Relaxed structures: Pm-3m VRh3(110) on Fm-3m Cu(111)

3 cells of VRh3(110) on 11 of Cu(111), with [1-11] along [2-31]; the film is strained by +3.6% and −2.8% in the plane and +0.5% along its normal. The learned potential PET-MAD placed the film on the substrate, for up to three pairs of terminations. DFT then relaxed up to 6 Å on each side of the interface, with the rest of the substrate held and the rest of the film rigid, and the same atoms of each slab alone.

The interface (66 Cu, 45 Rh and 15 V atoms), relaxed in r2SCAN+rVV10:
126
Lattice="-1.262 6.5574 0 -8.8338 -2.1858 0 0 0 38.4" pbc="T T F"
Cu -7.571 -1.462 7.176
Cu -8.833 0.724 7.176
Cu -6.309 0.724 7.176
Cu -3.785 0.724 7.176
Cu -1.261 0.724 7.176
Cu -7.571 2.909 7.176
Cu -5.047 2.909 7.176
Cu -2.523 2.909 7.176
Cu -6.309 5.095 7.176
Cu -3.785 5.095 7.176
Cu -1.261 5.095 7.176
Cu -8.834 -0.734 9.203
Cu -6.31 -0.734 9.203
Cu -3.786 -0.734 9.203
Cu -7.572 1.452 9.203
Cu -5.048 1.452 9.203
Cu -2.524 1.452 9.203
Cu -8.834 3.638 9.203
Cu -6.31 3.638 9.203
Cu -3.786 3.638 9.203
Cu -1.262 3.638 9.203
Cu -2.524 5.824 9.203
Cu -8.829 -2.184 11.236
Cu -7.567 0.002 11.236
Cu -5.043 0.002 11.236
Cu -2.519 0.002 11.236
Cu -8.829 2.188 11.236
Cu -6.305 2.188 11.236
Cu -3.781 2.188 11.236
Cu -1.257 2.188 11.236
Cu -7.567 4.374 11.236
Cu -5.043 4.374 11.236
Cu -2.519 4.374 11.236
Cu -7.565 -1.449 13.286
Cu -8.843 0.73 13.276
Cu -6.302 0.728 13.301
Cu -3.785 0.725 13.294
Cu -1.272 0.723 13.277
Cu -7.579 2.908 13.286
Cu -5.047 2.902 13.291
Cu -2.52 2.92 13.283
Cu -6.315 5.092 13.294
Cu -3.792 5.091 13.279
Cu -1.256 5.114 13.289
Cu -8.856 -0.748 15.296
Cu -3.792 -0.746 15.323
Cu -7.591 1.422 15.315
Cu -2.522 1.485 15.325
Cu -6.317 3.598 15.317
Cu -3.775 3.616 15.335
Cu -8.82 3.678 15.344
Cu -1.264 3.686 15.329
Cu -2.544 5.809 15.321
Cu -6.287 -0.731 15.372
Cu -5.013 1.43 15.377
Cu -2.525 0.075 17.298
Cu -6.335 2.061 17.33
Cu -1.231 2.297 17.313
Cu -5.056 4.339 17.282
Cu -7.648 -0.109 17.351
Cu -8.772 2.257 17.351
Cu -7.457 4.352 17.438
Cu -1.352 6.525 17.377
Cu -4.985 -0.046 17.526
Cu -2.62 4.392 17.491
Cu -3.795 2.201 17.562
Rh -2.089 1.481 19.443
Rh -5.507 3.056 19.431
Rh -4.441 5.502 19.42
Rh -6.575 0.476 19.452
Rh -1.078 3.981 19.457
Rh -8.874 4.523 19.456
V -8.749 -0.114 20.613
V -3.282 3.512 20.57
V -6.66 5.022 20.574
Rh -4.334 0.995 20.734
Rh -7.708 2.478 20.765
Rh -2.238 6.035 20.763
Rh -6.543 0.457 22.079
Rh -2.13 1.514 22.076
Rh -5.497 2.982 22.074
Rh -1.066 4.089 22.092
Rh -8.875 4.434 22.09
Rh -4.452 5.545 22.069
V -4.338 0.988 23.312
V -7.703 2.448 23.324
V -2.239 6.078 23.323
Rh -8.756 -0.11 23.387
Rh -3.288 3.531 23.373
Rh -6.654 4.995 23.378
Rh -6.548 0.437 24.709
Rh -2.131 1.53 24.709
Rh -5.496 2.987 24.709
Rh -1.08 4.08 24.709
Rh -8.862 4.445 24.709
Rh -4.445 5.537 24.709
V -8.757 -0.109 26.048
Rh -4.34 0.984 26.048
Rh -7.705 2.441 26.048
V -3.288 3.534 26.048
V -6.653 4.991 26.048
Rh -2.236 6.084 26.048
Rh -6.545 0.443 27.382
Rh -2.135 1.524 27.382
Rh -5.5 2.981 27.382
Rh -1.077 4.086 27.382
Rh -8.865 4.438 27.382
Rh -4.442 5.543 27.382
Rh -8.758 -0.111 28.706
V -4.34 0.985 28.727
V -7.705 2.442 28.727
Rh -3.289 3.532 28.706
Rh -6.655 4.99 28.706
V -2.237 6.085 28.727
Rh -6.563 0.406 30.113
Rh -2.119 1.554 30.113
Rh -5.485 3.012 30.113
Rh -1.094 4.049 30.113
Rh -8.85 4.469 30.113
Rh -4.46 5.506 30.113
V -8.758 -0.11 31.127
V -3.289 3.533 31.127
V -6.654 4.99 31.127
Rh -4.342 0.979 31.279
Rh -7.707 2.436 31.279
Rh -2.239 6.079 31.279

The strained slab of Pm-3m VRh3(110) alone (45 Rh and 15 V atoms), relaxed in r2SCAN+rVV10:
60
Lattice="-1.262 6.5574 0 -8.8338 -2.1858 0 0 0 25.6" pbc="T T F"
Rh -6.593 0.368 6.903
Rh -2.092 1.598 6.902
Rh -5.457 3.055 6.902
Rh -1.125 4.011 6.903
Rh -8.822 4.512 6.902
Rh -4.49 5.469 6.903
V -8.759 -0.109 8.063
V -3.291 3.534 8.063
V -6.656 4.992 8.063
Rh -4.342 0.984 8.174
Rh -7.708 2.441 8.174
Rh -2.239 6.084 8.174
Rh -6.545 0.447 9.494
Rh -2.14 1.521 9.494
Rh -5.505 2.978 9.494
Rh -1.076 4.09 9.494
Rh -8.871 4.435 9.494
Rh -4.441 5.547 9.494
Rh -8.759 -0.109 10.812
V -4.342 0.984 10.774
V -7.707 2.441 10.774
Rh -3.291 3.534 10.812
Rh -6.656 4.992 10.812
V -2.239 6.084 10.774
Rh -6.551 0.438 12.129
Rh -2.134 1.531 12.129
Rh -5.499 2.988 12.129
Rh -1.082 4.081 12.129
Rh -8.864 4.445 12.129
Rh -4.447 5.538 12.129
V -8.759 -0.108 13.468
Rh -4.342 0.985 13.468
Rh -7.707 2.442 13.468
V -3.291 3.535 13.468
V -6.656 4.992 13.468
Rh -2.239 6.085 13.468
Rh -6.548 0.444 14.802
Rh -2.137 1.524 14.802
Rh -5.503 2.982 14.802
Rh -1.079 4.087 14.802
Rh -8.868 4.439 14.802
Rh -4.445 5.544 14.802
Rh -8.761 -0.11 16.126
V -4.343 0.985 16.148
V -7.708 2.442 16.148
Rh -3.292 3.533 16.126
Rh -6.657 4.99 16.126
V -2.239 6.085 16.148
Rh -6.565 0.407 17.534
Rh -2.122 1.555 17.533
Rh -5.487 3.012 17.533
Rh -1.097 4.05 17.534
Rh -8.852 4.47 17.533
Rh -4.462 5.507 17.534
V -8.76 -0.11 18.547
V -3.292 3.533 18.547
V -6.657 4.991 18.547
Rh -4.345 0.98 18.699
Rh -7.71 2.437 18.699
Rh -2.241 6.08 18.699

The interface (66 Cu, 45 Rh and 15 V atoms), relaxed in r2SCAN+rVV10:
126
Lattice="-1.262 6.5574 0 -8.8338 -2.1858 0 0 0 38.4" pbc="T T F"
Cu -7.571 -1.462 7.221
Cu -8.833 0.724 7.221
Cu -6.309 0.724 7.221
Cu -3.785 0.724 7.221
Cu -1.261 0.724 7.221
Cu -7.571 2.909 7.221
Cu -5.047 2.909 7.221
Cu -2.523 2.909 7.221
Cu -6.309 5.095 7.221
Cu -3.785 5.095 7.221
Cu -1.261 5.095 7.221
Cu -8.834 -0.734 9.249
Cu -6.31 -0.734 9.249
Cu -3.786 -0.734 9.249
Cu -7.572 1.452 9.249
Cu -5.048 1.452 9.249
Cu -2.524 1.452 9.249
Cu -8.834 3.638 9.249
Cu -6.31 3.638 9.249
Cu -3.786 3.638 9.249
Cu -1.262 3.638 9.249
Cu -2.524 5.824 9.249
Cu -8.829 -2.184 11.281
Cu -7.567 0.002 11.281
Cu -5.043 0.002 11.281
Cu -2.519 0.002 11.281
Cu -8.829 2.188 11.281
Cu -6.305 2.188 11.281
Cu -3.781 2.188 11.281
Cu -1.257 2.188 11.281
Cu -7.567 4.374 11.281
Cu -5.043 4.374 11.281
Cu -2.519 4.374 11.281
Cu -7.587 -1.461 13.331
Cu -8.827 0.739 13.34
Cu -6.317 0.722 13.34
Cu -3.792 0.72 13.325
Cu -1.255 0.742 13.335
Cu -7.564 2.917 13.342
Cu -5.051 2.912 13.338
Cu -2.539 2.91 13.318
Cu -6.313 5.093 13.337
Cu -3.781 5.107 13.332
Cu -1.274 5.098 13.324
Cu -8.852 3.608 15.35
Cu -1.304 3.617 15.346
Cu -6.345 -0.771 15.363
Cu -3.778 -0.757 15.381
Cu -8.827 -0.683 15.408
Cu -5.05 1.433 15.367
Cu -2.535 1.439 15.359
Cu -7.546 1.467 15.421
Cu -6.277 3.628 15.42
Cu -3.795 3.67 15.367
Cu -2.521 5.874 15.388
Cu -5.086 -0.105 17.319
Cu -3.751 2.27 17.321
Cu -8.718 -2.092 17.391
Cu -8.944 2.078 17.364
Cu -7.585 4.257 17.384
Cu -2.516 4.454 17.378
Cu -2.628 0.021 17.505
Cu -7.474 0.059 17.548
Cu -1.343 2.13 17.502
Cu -6.175 2.167 17.535
Cu -5.038 4.378 17.687
Rh -4.41 1.055 19.375
Rh -7.794 2.607 19.419
Rh -2.319 6.052 19.425
V -8.85 -0.053 19.595
V -3.322 3.551 19.562
V -6.777 5.109 19.564
Rh -6.657 0.525 20.565
Rh -2.187 1.57 20.586
Rh -5.549 3.072 20.569
Rh -1.139 4.119 20.637
Rh -8.973 4.538 20.637
Rh -4.561 5.573 20.565
V -4.426 1.051 22.042
Rh -3.367 3.599 22.016
Rh -6.742 5.058 22.013
Rh -8.835 -0.038 22.051
V -7.774 2.509 22.067
V -2.33 6.147 22.07
Rh -6.621 0.515 23.331
Rh -2.22 1.589 23.334
Rh -5.576 3.054 23.327
Rh -1.165 4.152 23.344
Rh -8.941 4.508 23.344
Rh -4.532 5.606 23.326
V -8.839 -0.042 24.68
Rh -4.422 1.051 24.68
Rh -7.787 2.508 24.68
V -3.37 3.601 24.68
V -6.736 5.058 24.68
Rh -2.319 6.151 24.68
Rh -6.63 0.505 26.019
Rh -2.214 1.597 26.019
Rh -5.579 3.055 26.019
Rh -1.162 4.148 26.019
Rh -8.944 4.512 26.019
Rh -4.527 5.605 26.019
Rh -8.84 -0.044 27.322
Rh -3.372 3.599 27.322
Rh -6.737 5.056 27.322
V -4.42 1.054 27.38
V -7.786 2.511 27.38
V -2.317 6.154 27.38
Rh -6.625 0.515 28.655
Rh -2.22 1.584 28.655
Rh -5.586 3.041 28.655
Rh -1.157 4.158 28.655
Rh -8.951 4.498 28.655
Rh -4.522 5.615 28.655
Rh -4.423 1.048 29.975
Rh -7.788 2.505 29.975
Rh -2.32 6.148 29.975
V -8.837 -0.036 30.084
V -3.368 3.608 30.084
V -6.733 5.065 30.084
Rh -6.67 0.441 31.249
Rh -2.174 1.653 31.247
Rh -5.539 3.111 31.247
Rh -1.202 4.084 31.249
Rh -8.905 4.568 31.247
Rh -4.567 5.541 31.249

The strained slab of Pm-3m VRh3(110) alone (45 Rh and 15 V atoms), relaxed in r2SCAN+rVV10:
60
Lattice="-1.262 6.5574 0 -8.8338 -2.1858 0 0 0 25.6" pbc="T T F"
Rh -4.424 1.053 6.885
Rh -7.789 2.51 6.885
Rh -2.321 6.153 6.885
V -8.841 -0.039 7.056
V -3.372 3.605 7.056
V -6.737 5.061 7.056
Rh -6.641 0.484 8.026
Rh -2.207 1.622 8.026
Rh -5.573 3.079 8.026
Rh -1.173 4.127 8.026
Rh -8.938 4.537 8.026
Rh -4.538 5.584 8.026
Rh -8.841 -0.04 9.439
Rh -3.373 3.603 9.439
Rh -6.738 5.06 9.439
V -4.423 1.055 9.456
V -7.788 2.512 9.456
V -2.32 6.155 9.456
Rh -6.636 0.507 10.795
Rh -2.212 1.601 10.795
Rh -5.577 3.058 10.795
Rh -1.167 4.15 10.795
Rh -8.943 4.515 10.795
Rh -4.532 5.607 10.795
V -8.841 -0.039 12.132
Rh -4.424 1.054 12.132
Rh -7.789 2.511 12.132
V -3.372 3.604 12.132
V -6.737 5.061 12.132
Rh -2.321 6.154 12.132
Rh -6.632 0.507 13.471
Rh -2.215 1.6 13.471
Rh -5.581 3.057 13.471
Rh -1.164 4.15 13.471
Rh -8.946 4.515 13.471
Rh -4.529 5.608 13.471
Rh -8.842 -0.042 14.774
V -4.422 1.057 14.832
V -7.787 2.514 14.832
Rh -3.373 3.601 14.774
Rh -6.739 5.059 14.774
V -2.319 6.157 14.832
Rh -6.627 0.517 16.107
Rh -2.222 1.587 16.107
Rh -5.588 3.044 16.107
Rh -1.159 4.16 16.107
Rh -8.953 4.501 16.107
Rh -4.524 5.618 16.107
Rh -4.425 1.051 17.427
Rh -7.79 2.508 17.427
Rh -2.322 6.151 17.427
V -8.838 -0.033 17.535
V -3.37 3.61 17.535
V -6.735 5.067 17.535
Rh -6.672 0.444 18.701
Rh -2.176 1.656 18.698
Rh -5.541 3.113 18.698
Rh -1.203 4.087 18.701
Rh -8.906 4.571 18.698
Rh -4.569 5.544 18.701

The interface (66 Cu, 45 Rh and 15 V atoms), relaxed in r2SCAN+rVV10:
126
Lattice="-1.262 6.5574 0 -8.8338 -2.1858 0 0 0 38.4" pbc="T T F"
Cu -7.571 -1.462 6.883
Cu -8.833 0.724 6.883
Cu -6.309 0.724 6.883
Cu -3.785 0.724 6.883
Cu -1.261 0.724 6.883
Cu -7.571 2.909 6.883
Cu -5.047 2.909 6.883
Cu -2.523 2.909 6.883
Cu -6.309 5.095 6.883
Cu -3.785 5.095 6.883
Cu -1.261 5.095 6.883
Cu -8.834 -0.734 8.91
Cu -6.31 -0.734 8.91
Cu -3.786 -0.734 8.91
Cu -7.572 1.452 8.91
Cu -5.048 1.452 8.91
Cu -2.524 1.452 8.91
Cu -8.834 3.638 8.91
Cu -6.31 3.638 8.91
Cu -3.786 3.638 8.91
Cu -1.262 3.638 8.91
Cu -2.524 5.824 8.91
Cu -8.829 -2.184 10.943
Cu -7.567 0.002 10.943
Cu -5.043 0.002 10.943
Cu -2.519 0.002 10.943
Cu -8.829 2.188 10.943
Cu -6.305 2.188 10.943
Cu -3.781 2.188 10.943
Cu -1.257 2.188 10.943
Cu -7.567 4.374 10.943
Cu -5.043 4.374 10.943
Cu -2.519 4.374 10.943
Cu -8.863 0.733 12.907
Cu -1.275 0.736 12.944
Cu -3.818 5.071 12.933
Cu -7.577 -1.427 12.979
Cu -3.743 0.703 13.016
Cu -6.311 0.766 13.023
Cu -5.059 2.915 12.994
Cu -7.568 2.961 12.983
Cu -1.233 5.058 13.008
Cu -2.495 2.876 13.128
Cu -6.329 5.104 13.07
Cu -2.59 5.84 14.821
Cu -8.929 -0.621 14.92
Cu -7.891 1.534 14.903
Cu -4.839 1.492 14.991
Cu -3.817 3.691 14.986
Cu -8.87 3.787 15.026
Cu -3.839 -0.806 15.145
Cu -6.361 -0.615 15.084
Cu -6.354 3.525 15.211
Cu -2.432 1.371 15.63
Cu -1.439 3.775 15.715
Cu -6.446 1.283 16.657
Cu -0.336 0.095 16.779
Cu -3.385 5.213 16.984
Cu -8.312 2.688 17.103
Cu -8.727 0.231 17.235
Cu -4.308 0.425 17.199
Cu -3.675 2.854 17.186
Cu -6.923 4.881 17.183
Cu -1.533 3.882 18.329
Rh -2.143 1.226 18.379
Rh -5.846 2.83 18.485
Cu -6.705 0.122 18.617
Rh -9.052 4.421 18.692
Cu -4.894 5.178 18.664
Rh -8.113 2.003 19.72
V -9.107 -0.376 19.815
Rh -4.589 0.71 19.793
V -3.632 3.121 19.807
Rh -2.574 5.677 19.791
V -6.993 4.556 19.886
Rh -6.838 0.076 21.145
Rh -2.426 1.139 21.091
Rh -5.878 2.587 21.093
Rh -1.441 3.678 21.104
Rh -9.236 3.934 21.2
Rh -4.763 5.196 21.169
Rh -9.071 -0.507 22.44
V -4.673 0.585 22.426
V -8.058 2.026 22.427
Rh -3.646 3.127 22.424
Rh -6.997 4.6 22.449
V -2.58 5.677 22.427
Rh -6.883 0.027 23.796
Rh -2.465 1.127 23.774
Rh -5.84 2.578 23.776
Rh -1.435 3.665 23.777
Rh -9.2 4.048 23.806
Rh -4.796 5.119 23.799
V -9.1 -0.52 25.119
Rh -4.683 0.573 25.119
Rh -8.048 2.03 25.119
V -3.631 3.123 25.119
V -6.997 4.58 25.119
Rh -2.58 5.673 25.119
Rh -6.893 0.022 26.438
Rh -2.474 1.125 26.427
Rh -5.839 2.582 26.427
Rh -1.424 3.665 26.438
Rh -9.205 4.039 26.427
Rh -4.789 5.122 26.438
Rh -9.101 -0.519 27.764
V -4.687 0.566 27.823
V -8.052 2.023 27.823
Rh -3.633 3.124 27.764
Rh -6.998 4.581 27.764
V -2.583 5.666 27.823
Rh -6.882 0.049 29.123
Rh -2.49 1.074 29.063
Rh -5.855 2.531 29.063
Rh -1.413 3.692 29.123
Rh -9.221 3.988 29.063
Rh -4.779 5.149 29.123
V -9.066 -0.447 30.327
V -3.597 3.196 30.327
V -6.963 4.654 30.327
Rh -4.669 0.598 30.419
Rh -8.034 2.055 30.419
Rh -2.566 5.698 30.419
Rh -2.249 1.695 31.554
Rh -5.615 3.152 31.554
Rh -8.98 4.609 31.554

The strained slab of Pm-3m VRh3(110) alone (45 Rh and 15 V atoms), relaxed in r2SCAN+rVV10:
60
Lattice="-1.262 6.5574 0 -8.8338 -2.1858 0 0 0 25.92" pbc="T T F"
Rh -7.721 -1.9 6.512
Rh -2.245 1.745 6.513
Rh -5.61 3.213 6.516
Rh -4.689 0.583 7.646
Rh -8.053 2.04 7.647
Rh -2.586 5.681 7.647
V -9.076 -0.451 7.764
V -3.606 3.191 7.766
V -6.979 4.651 7.766
Rh -6.892 0.049 8.947
Rh -1.423 3.691 8.947
Rh -4.79 5.147 8.945
Rh -2.505 1.067 8.995
Rh -5.871 2.525 8.995
Rh -9.237 3.982 8.995
Rh -9.107 -0.507 10.303
V -4.689 0.586 10.262
V -8.055 2.044 10.263
Rh -3.639 3.136 10.303
Rh -7.005 4.593 10.303
V -2.588 5.686 10.263
Rh -6.905 0.022 11.639
Rh -2.486 1.123 11.64
Rh -5.851 2.581 11.64
Rh -1.436 3.665 11.639
Rh -9.217 4.038 11.641
Rh -4.802 5.123 11.639
V -9.111 -0.514 12.967
Rh -4.694 0.579 12.967
Rh -8.059 2.036 12.967
V -3.642 3.129 12.967
V -7.008 4.586 12.967
Rh -2.591 5.679 12.967
Rh -6.903 0.028 14.286
Rh -2.485 1.131 14.275
Rh -5.85 2.588 14.275
Rh -1.435 3.671 14.286
Rh -9.216 4.046 14.275
Rh -4.8 5.128 14.286
Rh -9.112 -0.513 15.611
Rh -3.644 3.13 15.611
Rh -7.009 4.588 15.611
V -4.698 0.572 15.67
V -8.063 2.03 15.67
V -2.594 5.673 15.67
Rh -2.501 1.08 16.91
Rh -5.866 2.537 16.91
Rh -9.232 3.994 16.91
Rh -6.893 0.055 16.971
Rh -1.424 3.698 16.971
Rh -4.79 5.155 16.971
V -9.077 -0.44 18.174
V -3.608 3.203 18.174
V -6.973 4.66 18.174
Rh -4.68 0.604 18.267
Rh -8.046 2.061 18.267
Rh -2.577 5.704 18.267
Rh -2.26 1.701 19.401
Rh -5.626 3.159 19.401
Rh -8.991 4.616 19.401
